Relaxed structures from a DFT study of an O vacancy near the interface of SiO2 on Si0.75Ge0.25(001) strained to Si

They can include metastable forms and reference structures, such as a clean host or a free molecule. Learned potentials proposed many of the starting structures, and made any amorphous part.

A periodic cell (Ge20H6O68Si113, charge +2), relaxed in r2SCAN:
207
Lattice="10.8886 0 0 0 10.8886 0 0.5327 0.1803 30.2467" pbc="T T T"
O 8.343 2.687 0.264
O 2.934 8.211 0.295
Si 4.45 4.051 0.631
Si 1.301 1.265 0.717
Si 9.136 9.089 0.719
Si 4.062 9.388 0.705
Si 7.266 1.529 0.761
Si 7.478 7.336 0.752
Si 9.433 3.753 0.896
Si 1.917 7.19 1.04
Si 2.867 0.069 1.995
Si 2.922 5.313 1.959
Si 8.34 5.513 2.001
Si 0.07 8.206 1.992
Si 5.66 8.203 1.983
Si 5.72 2.735 2.067
Si 8.319 10.825 2.097
Si 0.083 2.595 2.19
Si 4.281 6.795 3.32
Si 4.248 1.407 3.367
Si 1.512 4.037 3.383
Si 7.022 4.128 3.418
Si 9.723 6.776 3.416
Si 1.528 9.552 3.358
Si 9.636 1.264 3.524
Si 6.912 9.542 3.454
Si 2.904 8.165 4.691
Si 2.911 2.745 4.76
Si 8.338 2.736 4.798
Ge 0.17 5.402 4.806
Ge 5.58 5.421 4.792
Si 8.34 8.177 4.752
Ge 5.545 10.901 4.814
Ge 0.144 10.808 4.853
Ge 1.549 1.375 6.178
Ge 6.96 1.402 6.204
Si 9.682 4.04 6.204
Si 4.216 4.072 6.198
Ge 1.567 6.829 6.164
Ge 6.983 6.834 6.182
Si 4.189 9.497 6.17
Si 9.647 9.468 6.224
Si 0.149 2.709 7.579
Si 5.577 2.747 7.579
Si 2.897 5.442 7.575
Si 8.331 5.412 7.551
Si 0.148 8.147 7.564
Si 5.572 8.185 7.554
Si 2.872 10.86 7.561
Si 8.322 10.879 7.571
Si 4.208 1.374 8.895
Si 9.662 1.361 8.943
Si 1.537 4.059 8.914
Si 6.972 4.076 8.929
Si 4.232 6.826 8.939
Si 9.676 6.784 8.904
Si 1.505 9.507 8.919
Si 6.942 9.529 8.917
Si 8.317 8.155 10.24
Si 2.904 2.732 10.292
Si 8.322 2.738 10.316
Ge 5.596 5.433 10.316
Ge 11.023 5.391 10.29
Si 2.874 8.193 10.301
Ge 5.546 10.902 10.289
Ge 11.02 10.854 10.321
Ge 1.553 1.369 11.702
Ge 6.906 1.413 11.72
Si 4.235 4.066 11.714
Si 9.674 4.057 11.726
Ge 1.532 6.785 11.691
Ge 6.998 6.828 11.718
Si 9.616 9.467 11.664
Si 4.185 9.564 11.704
Si 10.953 8.096 13.023
Si 5.574 8.231 13.013
Si 8.24 10.821 12.996
Si 11.058 2.716 13.069
Si 2.924 5.426 13.087
Si 8.353 5.427 13.114
Si 5.552 2.78 13.177
Si 2.877 10.901 13.153
Si 9.618 1.287 14.261
Si 1.436 9.425 14.328
Si 1.567 4.055 14.432
Si 4.276 6.887 14.384
Si 6.896 9.529 14.436
Si 6.99 4.134 14.517
Si 9.663 6.797 14.515
Si 4.197 1.423 14.575
Si 10.909 10.748 15.592
Si 8.391 2.654 15.712
Si 2.822 8.163 15.719
Ge 11.106 5.415 15.838
Ge 5.771 5.736 15.846
Si 8.286 8.223 15.806
Ge 5.598 10.922 15.905
Si 3.032 2.966 15.97
O 1.085 0.891 16.293
Si 10.091 3.619 16.994
Si 4.212 4.601 17.097
Si 1.83 6.581 17.143
Si 3.969 9.638 17.097
Si 9.431 9.758 17.105
Si 7.314 1.161 17.154
Si 0.813 1.998 17.447
O 2.324 2.611 17.468
Ge 6.93 7.197 17.482
O 3.038 5.607 17.669
O 8.379 10.903 17.659
H 3.038 10.569 17.793
O 5.025 3.98 18.362
H 9.666 3.975 18.36
O 10.006 8.976 18.43
O 6.812 2.006 18.457
O 1.124 7.227 18.461
Si 5.346 8.596 18.615
O 11.173 1.185 18.75
Si 6.338 3.41 19.1
O 7.564 4.479 19.127
O 9.599 6.419 19.168
Si 10.638 7.676 19.171
Si 8.013 6.04 19.317
O 5.959 9.867 19.488
O 4.718 7.57 19.745
Si 10.893 1.237 20.334
O 5.874 3.122 20.61
O 9.308 1.186 20.736
O 11.02 8.133 20.68
O 0.637 2.622 20.85
O 7.702 6.386 20.89
O 4.644 0.815 21.032
Si 5.633 10.428 20.977
O 0.678 10.788 20.975
O 3.248 3.011 21.138
Si 4.521 7.7 21.348
Si 4.697 2.384 21.422
O 1.565 4.984 21.585
Si 10.916 9.448 21.611
O 7.017 10.916 21.646
Si 1.773 3.362 21.708
O 2.997 7.3 21.719
O 4.909 9.216 21.79
Si 8.583 0.264 21.862
O 9.339 9.723 21.896
O 5.466 6.671 22.161
Si 6.982 6.157 22.313
Si 2.29 6.086 22.513
O 7.006 4.609 22.819
O 5.127 2.635 22.977
O 0.768 9.178 23.021
O 1.557 2.822 23.221
O 8.757 0.974 23.316
O 3.429 5.259 23.326
O 7.678 7.065 23.474
O 1.297 6.68 23.642
Si 6.176 3.582 23.762
H 2.156 3.146 23.897
Si 0.652 8.059 24.165
O 10.006 7.742 24.51
O 7.147 2.612 24.622
Si 8.004 1.251 24.698
Si 3.918 5.148 24.842
Si 8.521 7.285 24.813
O 5.381 4.483 24.858
O 7.122 10.841 25.136
O 2.83 4.131 25.522
O 1.347 8.59 25.513
O 8.576 5.811 25.59
O 3.956 6.588 25.565
O 9.146 1.581 25.832
O 7.898 8.38 25.84
O 5.386 8.843 25.942
Si 6.831 9.576 26.116
H 2.816 10.587 26.054
O 0.785 2.532 26.219
Si 4.492 7.674 26.635
Si 2.129 9.432 26.64
Si 2.043 3.437 26.718
Si 10.223 2.159 26.825
Si 8.766 5.295 27.069
O 9.716 3.773 27.348
O 3.219 8.41 27.317
O 3.025 2.527 27.606
O 5.07 4.152 27.623
O 1.399 4.628 27.646
O 6.917 10.186 27.624
O 5.368 6.831 27.732
O 1.085 9.968 27.764
O 7.438 5.151 27.903
O 9.964 6.073 27.868
O 5.353 1.447 27.961
O 10.397 1.211 28.108
Si 4.486 2.772 28.262
Si 10.848 4.785 28.293
Si 5.874 5.402 28.276
Si 6.176 0.248 28.702
Si 11.047 10.758 28.812
O 9.913 9.753 29.394
H 7.708 7.247 29.569
O 5.157 10.215 29.561
O 7.261 0.97 29.65
O 10.842 4.456 29.826
O 4.398 3.075 29.853
O 5.738 5.323 29.89
H 2.308 2.393 29.954
O 0.971 0.323 30.123

A periodic cell (Ge20H6O68Si113, charge +2), relaxed in r2SCAN:
207
Lattice="10.8886 0 0 0 10.8886 0 0.5327 0.1803 30.2467" pbc="T T T"
O 2.724 8.103 0.032
O 8.352 2.704 0.226
Si 1.547 6.95 0.375
Si 3.849 9.226 0.513
Si 4.408 4.117 0.585
Si 1.27 1.247 0.661
Si 7.254 1.574 0.731
Si 7.413 7.362 0.719
Si 9.109 9.091 0.685
Si 9.455 3.778 0.838
Si 2.764 5.384 1.78
Si 8.269 5.501 1.947
Si 0.061 8.114 1.855
Si 5.52 8.167 1.885
Si 2.8 10.861 1.91
Si 5.663 2.757 2.028
Si 8.276 10.829 2.067
Si 0.046 2.564 2.163
Si 4.154 6.741 3.195
Si 1.434 9.478 3.246
Si 4.194 1.355 3.256
Si 1.486 4.04 3.275
Si 9.669 6.777 3.322
Si 6.808 9.525 3.341
Si 6.967 4.125 3.371
Si 9.596 1.246 3.484
Si 2.836 8.136 4.622
Si 2.86 2.717 4.673
Ge 0.118 5.386 4.721
Ge 5.493 5.43 4.713
Si 8.264 8.164 4.67
Si 8.289 2.73 4.765
Ge 0.11 10.756 4.791
Ge 5.484 10.886 4.755
Ge 1.494 1.349 6.095
Ge 6.904 1.377 6.141
Si 4.168 4.046 6.113
Si 9.647 4.039 6.142
Ge 1.506 6.801 6.095
Ge 6.914 6.814 6.102
Si 9.583 9.447 6.148
Si 4.129 9.474 6.092
Si 5.527 2.736 7.535
Si 10.998 2.693 7.532
Si 2.847 5.415 7.523
Si 8.282 5.408 7.502
Si 10.982 8.127 7.516
Si 5.517 8.172 7.509
Si 2.825 10.844 7.514
Si 8.272 10.86 7.53
Si 4.162 1.36 8.845
Si 9.617 1.348 8.889
Si 1.494 4.039 8.867
Si 6.93 4.063 8.875
Si 4.181 6.805 8.882
Si 9.627 6.769 8.859
Si 1.457 9.49 8.863
Si 6.894 9.51 8.87
Si 8.274 8.142 10.221
Si 2.864 2.717 10.274
Si 8.28 2.726 10.291
Ge 5.557 5.423 10.289
Ge 10.988 5.383 10.267
Si 2.83 8.176 10.275
Ge 10.979 10.844 10.292
Ge 5.506 10.892 10.266
Si 9.579 9.458 11.636
Ge 1.514 1.351 11.673
Ge 6.868 1.402 11.695
Si 9.637 4.047 11.694
Si 4.203 4.052 11.684
Ge 1.496 6.771 11.668
Ge 6.956 6.815 11.694
Si 4.146 9.549 11.672
Si 10.924 8.094 13.018
Si 5.539 8.225 13.015
Si 8.205 10.808 12.993
Si 11.023 2.705 13.061
Si 2.899 5.418 13.081
Si 8.321 5.418 13.108
Si 2.844 10.89 13.145
Si 5.521 2.772 13.175
Si 9.583 1.279 14.251
Si 1.411 9.419 14.326
Si 1.541 4.046 14.413
Si 4.252 6.875 14.386
Si 6.864 9.52 14.442
Si 6.959 4.129 14.514
Si 9.633 6.792 14.503
Si 4.168 1.407 14.566
Si 10.883 10.748 15.598
Si 8.362 2.644 15.716
Si 2.799 8.154 15.728
Ge 11.083 5.409 15.831
Si 8.262 8.212 15.823
Ge 5.764 5.745 15.87
Ge 5.566 10.912 15.93
Si 3.017 2.97 15.964
O 1.048 0.912 16.278
Si 10.059 3.624 16.991
Si 4.203 4.598 17.109
Si 3.953 9.604 17.128
Si 9.41 9.754 17.117
Si 7.287 1.164 17.181
Si 1.804 6.572 17.151
Si 0.791 2.008 17.451
O 2.302 2.621 17.45
Ge 6.945 7.178 17.531
O 3.017 5.599 17.662
O 8.356 10.901 17.655
H 3.009 10.535 17.806
H 9.623 3.999 18.347
O 5.02 3.976 18.363
O 9.988 8.964 18.426
O 6.801 2.019 18.475
O 1.094 7.217 18.457
Si 5.359 8.579 18.655
O 11.168 1.208 18.753
Si 6.318 3.416 19.144
O 7.546 4.485 19.166
O 9.588 6.426 19.22
Si 10.628 7.683 19.203
Si 8.014 6.028 19.434
O 5.954 9.885 19.468
O 4.815 7.537 19.801
Si 10.918 1.27 20.354
O 5.841 3.142 20.641
O 9.334 1.221 20.735
O 11.037 8.172 20.682
O 0.683 2.648 20.847
O 4.655 0.82 21.009
O 7.752 6.327 21.016
Si 5.658 10.448 20.974
O 0.712 10.815 20.96
O 3.253 2.997 21.256
Si 4.596 7.701 21.411
Si 4.706 2.366 21.49
O 1.594 5.014 21.594
Si 10.951 9.487 21.628
O 7.054 10.936 21.596
O 3.063 7.304 21.722
Si 1.77 3.394 21.776
O 4.953 9.238 21.795
Si 8.608 0.307 21.876
O 9.376 9.77 21.906
O 5.553 6.73 22.268
Si 2.333 6.108 22.53
Si 7.032 6.118 22.467
O 6.963 4.556 22.9
O 5.196 2.528 23.025
O 0.839 9.216 23.007
O 8.755 1.041 23.301
O 1.465 2.887 23.278
O 3.469 5.267 23.323
O 1.342 6.725 23.64
O 7.759 6.921 23.673
Si 6.176 3.509 23.866
H 1.884 3.314 24.031
Si 0.701 8.107 24.17
O 10.047 7.838 24.479
O 7.181 2.589 24.729
Si 8.129 1.28 24.763
O 5.293 4.369 24.92
Si 3.915 5.196 24.863
Si 8.655 7.244 24.98
O 7.285 10.84 25.203
O 4.111 6.668 25.485
O 1.416 8.638 25.501
O 2.697 4.401 25.586
O 9.361 1.593 25.769
O 8.904 5.887 25.849
O 7.992 8.373 25.945
O 5.48 8.895 25.97
H 2.849 10.642 26.125
Si 6.943 9.583 26.171
O 0.786 2.849 26.487
Si 4.586 7.705 26.629
Si 2.176 9.456 26.661
Si 10.191 2.341 26.925
Si 2.076 3.722 26.905
Si 9.094 5.295 27.343
O 3.28 8.417 27.29
O 9.416 3.7 27.374
O 3.188 2.726 27.517
O 5.456 4.141 27.661
O 5.421 6.839 27.735
O 6.977 10.182 27.687
O 1.101 9.936 27.788
O 5.369 1.432 27.948
O 1.772 4.907 27.98
O 10.386 1.22 28.099
O 7.691 5.491 28.129
O 10.306 6.129 28.092
Si 4.636 2.848 28.205
Si 6.094 5.486 28.324
Si 6.138 0.22 28.702
Si 11.013 10.768 28.767
Si 0.74 5.685 28.965
O 9.879 9.755 29.366
H 7.66 7.344 29.532
O 5.062 10.162 29.481
O 7.169 0.932 29.725
O 4.437 3.127 29.799
H 2.344 2.359 29.912
O 5.773 5.398 29.932
O 11.024 4.562 29.984
O 0.922 0.304 30.113

A periodic cell (Ge20H6O68Si113, charge +1, net moment 1 μB), relaxed in r2SCAN:
207
Lattice="10.8886 0 0 0 10.8886 0 0.5327 0.1803 30.2467" pbc="T T T"
O 2.934 8.215 0.223
O 8.345 2.684 0.279
Si 1.802 7.08 0.648
Si 1.305 1.266 0.736
Si 4.409 4.067 0.663
Si 9.169 9.065 0.75
Si 4.028 9.353 0.694
Si 7.264 1.529 0.777
Si 7.476 7.343 0.763
Si 9.434 3.748 0.916
Si 2.877 5.388 1.914
Si 0.136 8.154 1.94
Si 2.862 0.046 2
Si 8.339 5.514 2.006
Si 5.642 8.194 1.983
Si 5.709 2.74 2.069
Si 8.322 10.815 2.098
Si 0.086 2.596 2.209
Si 4.262 6.765 3.298
Si 1.497 9.526 3.335
Si 4.241 1.399 3.361
Si 1.534 4.059 3.359
Si 7.02 4.127 3.42
Si 9.742 6.793 3.392
Si 6.903 9.535 3.445
Si 9.634 1.258 3.528
Si 2.908 2.75 4.747
Si 2.899 8.158 4.663
Si 8.345 8.174 4.737
Si 8.337 2.735 4.796
Ge 0.169 5.401 4.787
Ge 5.577 5.433 4.779
Ge 0.155 10.8 4.841
Ge 5.54 10.896 4.809
Ge 1.567 6.827 6.148
Ge 1.545 1.376 6.165
Ge 6.957 1.397 6.197
Si 9.687 4.044 6.194
Si 4.221 4.073 6.185
Ge 6.988 6.829 6.17
Si 4.18 9.487 6.153
Si 9.648 9.469 6.212
Si 8.336 5.415 7.543
Si 5.572 8.183 7.54
Si 2.872 10.86 7.546
Si 0.152 2.711 7.57
Si 5.576 2.747 7.57
Si 2.896 5.441 7.561
Si 0.148 8.145 7.551
Si 8.322 10.876 7.562
Si 4.209 1.372 8.885
Si 9.663 1.362 8.933
Si 1.537 4.06 8.906
Si 6.975 4.076 8.918
Si 4.232 6.825 8.927
Si 9.681 6.782 8.897
Si 1.506 9.506 8.907
Si 6.941 9.527 8.907
Si 8.319 8.154 10.231
Si 2.905 2.732 10.283
Si 8.324 2.739 10.308
Ge 5.597 5.433 10.305
Ge 11.029 5.394 10.286
Si 2.876 8.193 10.292
Ge 5.548 10.902 10.281
Ge 11.021 10.854 10.31
Ge 1.554 1.369 11.693
Ge 6.909 1.413 11.714
Si 4.237 4.066 11.705
Si 9.677 4.059 11.718
Ge 1.534 6.785 11.687
Ge 6.998 6.828 11.709
Si 9.617 9.468 11.655
Si 4.186 9.564 11.696
Si 10.956 8.099 13.018
Si 5.575 8.232 13.007
Si 8.244 10.821 12.991
Si 11.06 2.716 13.062
Si 2.928 5.426 13.082
Si 8.354 5.428 13.107
Si 2.878 10.902 13.147
Si 5.553 2.781 13.171
Si 9.623 1.287 14.257
Si 1.437 9.428 14.325
Si 1.57 4.055 14.426
Si 4.279 6.888 14.38
Si 6.897 9.529 14.43
Si 6.992 4.134 14.511
Si 9.664 6.798 14.509
Si 4.197 1.424 14.57
Si 10.911 10.748 15.59
Si 8.393 2.653 15.706
Si 2.824 8.164 15.716
Ge 11.108 5.417 15.832
Ge 5.773 5.735 15.844
Si 8.286 8.222 15.805
Ge 5.601 10.925 15.901
Si 3.032 2.966 15.966
O 1.084 0.884 16.308
Si 10.09 3.621 16.989
Si 7.317 1.163 17.15
Si 4.213 4.602 17.093
Si 1.831 6.581 17.139
Si 3.974 9.638 17.095
Si 9.43 9.757 17.099
Si 0.812 2.002 17.449
O 2.323 2.614 17.468
Ge 6.931 7.194 17.484
O 3.039 5.607 17.669
O 8.382 10.905 17.659
H 3.044 10.567 17.797
O 5.026 3.981 18.362
H 9.663 3.979 18.354
O 10.007 8.977 18.427
O 6.817 2.009 18.455
O 1.124 7.224 18.46
Si 5.349 8.596 18.614
O 11.176 1.199 18.761
Si 6.338 3.411 19.1
O 7.562 4.481 19.139
O 9.6 6.422 19.177
Si 10.64 7.678 19.169
Si 8.012 6.043 19.327
O 5.964 9.865 19.492
O 4.718 7.573 19.749
Si 10.894 1.244 20.345
O 5.87 3.118 20.608
O 9.309 1.193 20.748
O 11.024 8.14 20.677
O 0.637 2.626 20.868
O 7.712 6.384 20.906
O 4.643 0.811 21.031
Si 5.636 10.428 20.979
O 0.678 10.793 20.982
O 3.246 3.007 21.145
Si 4.697 2.381 21.425
Si 4.525 7.7 21.351
O 1.571 4.987 21.597
Si 10.916 9.449 21.614
O 7.018 10.922 21.649
Si 1.776 3.366 21.724
O 3.002 7.302 21.725
O 4.915 9.216 21.795
Si 8.585 0.267 21.872
O 9.337 9.723 21.893
O 5.47 6.669 22.16
Si 6.984 6.152 22.326
Si 2.297 6.09 22.527
O 7.002 4.601 22.821
O 5.128 2.628 22.977
O 0.765 9.177 23.023
O 1.562 2.827 23.236
O 8.762 0.969 23.328
O 3.435 5.262 23.337
O 7.667 7.053 23.5
O 1.302 6.685 23.65
Si 6.174 3.574 23.769
H 2.129 3.178 23.927
Si 0.646 8.061 24.174
O 9.998 7.735 24.495
O 7.146 2.603 24.621
Si 8.011 1.249 24.714
Si 8.519 7.278 24.835
O 5.378 4.473 24.863
Si 3.917 5.146 24.858
O 7.133 10.836 25.146
O 2.821 4.13 25.524
O 1.331 8.595 25.522
O 8.588 5.812 25.615
O 3.963 6.587 25.571
O 9.15 1.598 25.839
O 7.907 8.383 25.855
O 5.395 8.838 25.95
H 2.806 10.585 26.047
Si 6.836 9.577 26.137
O 0.784 2.536 26.236
Si 4.495 7.674 26.65
Si 2.121 9.437 26.65
Si 2.042 3.441 26.735
Si 10.221 2.169 26.849
Si 8.771 5.293 27.1
O 3.216 8.414 27.309
O 9.721 3.783 27.365
O 3.029 2.532 27.612
O 5.066 4.157 27.63
O 1.401 4.643 27.645
O 6.917 10.194 27.635
O 5.369 6.831 27.74
O 1.078 9.98 27.764
O 7.433 5.15 27.915
O 9.963 6.082 27.895
O 5.354 1.452 27.966
O 10.386 1.207 28.118
Si 4.488 2.777 28.28
Si 10.865 4.808 28.323
Si 5.868 5.402 28.302
Si 6.174 0.256 28.722
Si 11.041 10.755 28.832
O 9.916 9.747 29.411
H 7.703 7.248 29.581
O 5.16 10.227 29.577
O 7.267 0.986 29.651
O 10.85 4.431 29.84
O 4.396 3.077 29.864
O 5.729 5.32 29.907
H 2.307 2.401 29.976
O 0.976 0.333 30.125

A periodic cell (Ge20H6O68Si113, charge +1, net moment 1 μB), relaxed in r2SCAN:
207
Lattice="10.8886 0 0 0 10.8886 0 0.5327 0.1803 30.2467" pbc="T T T"
O 2.729 8.099 0.035
O 8.352 2.702 0.226
Si 1.554 6.947 0.398
Si 3.852 9.222 0.53
Si 4.412 4.113 0.605
Si 1.277 1.249 0.681
Si 7.258 1.571 0.746
Si 7.42 7.363 0.734
Si 9.116 9.089 0.705
Si 9.455 3.773 0.85
Si 2.768 5.378 1.79
Si 0.065 8.111 1.865
Si 5.524 8.165 1.893
Si 2.805 10.859 1.919
Si 5.67 2.753 2.037
Si 8.277 5.498 1.952
Si 8.277 10.828 2.075
Si 0.041 2.561 2.173
Si 4.16 6.737 3.209
Si 4.199 1.352 3.27
Si 1.488 4.034 3.287
Si 9.674 6.773 3.334
Si 1.439 9.475 3.262
Si 6.975 4.122 3.384
Si 6.811 9.523 3.353
Si 9.598 1.239 3.501
Si 2.842 8.133 4.625
Si 2.864 2.714 4.676
Ge 0.122 5.382 4.728
Ge 5.497 5.421 4.718
Si 8.268 8.161 4.672
Si 8.295 2.726 4.769
Ge 0.112 10.752 4.798
Ge 5.489 10.882 4.761
Ge 1.499 1.346 6.104
Si 4.169 4.041 6.124
Ge 1.512 6.8 6.103
Ge 6.918 6.811 6.109
Si 4.132 9.47 6.103
Ge 6.909 1.377 6.151
Si 9.649 4.034 6.152
Si 9.585 9.442 6.158
Si 5.53 2.731 7.536
Si 11.002 2.689 7.532
Si 2.849 5.412 7.523
Si 8.285 5.405 7.502
Si 10.983 8.123 7.515
Si 5.522 8.168 7.508
Si 2.828 10.842 7.514
Si 8.275 10.857 7.53
Si 9.621 1.344 8.895
Si 4.165 1.355 8.851
Si 1.497 4.036 8.872
Si 6.933 4.059 8.88
Si 4.186 6.802 8.886
Si 9.631 6.765 8.864
Si 1.459 9.487 8.867
Si 6.897 9.507 8.875
Si 8.278 8.139 10.216
Si 2.867 2.714 10.267
Si 8.284 2.723 10.285
Ge 5.559 5.418 10.284
Ge 10.989 5.378 10.262
Si 2.833 8.174 10.267
Ge 10.981 10.839 10.288
Ge 5.509 10.887 10.263
Si 9.582 9.454 11.637
Ge 1.517 1.349 11.674
Ge 6.873 1.396 11.694
Si 4.205 4.048 11.685
Si 9.64 4.043 11.695
Ge 1.499 6.769 11.665
Ge 6.96 6.812 11.692
Si 4.149 9.545 11.673
Si 10.927 8.089 13.009
Si 5.542 8.22 13.004
Si 8.209 10.804 12.987
Si 11.025 2.701 13.051
Si 2.901 5.416 13.071
Si 8.322 5.414 13.099
Si 2.847 10.886 13.137
Si 5.523 2.766 13.165
Si 9.589 1.273 14.248
Si 1.412 9.415 14.322
Si 1.544 4.043 14.407
Si 4.256 6.871 14.38
Si 6.865 9.514 14.436
Si 6.961 4.123 14.507
Si 9.636 6.788 14.497
Si 4.171 1.402 14.563
Si 10.885 10.742 15.591
Si 8.362 2.639 15.705
Si 2.802 8.149 15.718
Ge 11.084 5.405 15.818
Si 8.263 8.206 15.812
Ge 5.765 5.736 15.858
Ge 5.568 10.907 15.921
Si 3.017 2.966 15.951
O 1.053 0.893 16.291
Si 10.061 3.618 16.979
Si 4.203 4.593 17.096
Si 1.806 6.566 17.137
Si 3.955 9.598 17.122
Si 9.409 9.748 17.104
Si 7.289 1.159 17.169
Si 0.793 2.007 17.443
O 2.304 2.62 17.444
Ge 6.944 7.172 17.522
O 3.018 5.594 17.657
O 8.36 10.898 17.652
H 3.014 10.528 17.808
H 9.624 3.991 18.335
O 5.017 3.971 18.357
O 1.095 7.209 18.449
O 9.987 8.96 18.419
O 6.804 2.013 18.47
Si 5.36 8.572 18.645
O 11.175 1.222 18.76
Si 6.318 3.411 19.133
O 7.545 4.48 19.168
O 9.589 6.421 19.22
Si 10.629 7.678 19.189
Si 8.012 6.027 19.424
O 5.959 9.873 19.47
O 4.817 7.533 19.801
Si 10.92 1.269 20.355
O 5.84 3.135 20.632
O 9.336 1.217 20.738
O 11.041 8.167 20.671
O 0.679 2.641 20.873
O 4.657 0.812 21.008
O 7.755 6.322 21.013
Si 5.661 10.44 20.97
O 0.712 10.811 20.959
O 3.254 2.987 21.263
Si 4.602 7.696 21.409
Si 4.711 2.359 21.486
O 1.6 5.008 21.605
Si 10.951 9.478 21.619
O 7.055 10.932 21.598
O 3.069 7.299 21.728
Si 1.775 3.388 21.789
O 4.956 9.232 21.797
Si 8.61 0.299 21.875
O 9.376 9.76 21.9
O 5.559 6.727 22.269
Si 2.339 6.105 22.537
Si 7.039 6.114 22.463
O 6.967 4.552 22.898
O 5.205 2.521 23.02
O 0.838 9.208 22.999
O 8.76 1.025 23.304
O 1.479 2.889 23.296
O 3.474 5.264 23.332
O 1.345 6.722 23.644
O 7.766 6.913 23.673
Si 6.182 3.503 23.863
H 1.893 3.324 24.047
Si 0.703 8.107 24.169
O 10.05 7.838 24.482
O 7.189 2.583 24.724
Si 8.136 1.273 24.766
O 5.299 4.358 24.919
Si 3.922 5.189 24.872
Si 8.659 7.24 24.984
O 7.289 10.836 25.209
O 4.122 6.661 25.491
O 1.422 8.643 25.495
O 2.704 4.394 25.595
O 9.37 1.591 25.766
O 8.911 5.886 25.853
O 7.993 8.37 25.945
O 5.483 8.89 25.977
H 2.856 10.639 26.134
Si 6.945 9.581 26.181
O 0.792 2.846 26.496
Si 4.59 7.699 26.639
Si 2.177 9.454 26.666
Si 10.196 2.336 26.931
Si 2.082 3.72 26.92
Si 9.1 5.293 27.35
O 3.279 8.409 27.288
O 9.416 3.696 27.369
O 3.196 2.723 27.525
O 5.459 4.138 27.665
O 5.425 6.834 27.743
O 6.979 10.181 27.694
O 1.096 9.931 27.784
O 5.373 1.427 27.953
O 1.776 4.907 27.986
O 10.386 1.211 28.098
O 7.694 5.489 28.127
O 10.313 6.122 28.094
Si 4.643 2.844 28.218
Si 6.098 5.48 28.337
Si 6.14 0.216 28.718
Si 11.018 10.765 28.777
Si 0.745 5.682 28.982
O 9.889 9.754 29.379
H 7.671 7.345 29.545
O 5.064 10.155 29.487
O 7.174 0.931 29.731
O 4.448 3.124 29.807
H 2.352 2.372 29.942
O 5.779 5.39 29.94
O 11.021 4.547 29.981
O 0.944 0.311 30.104
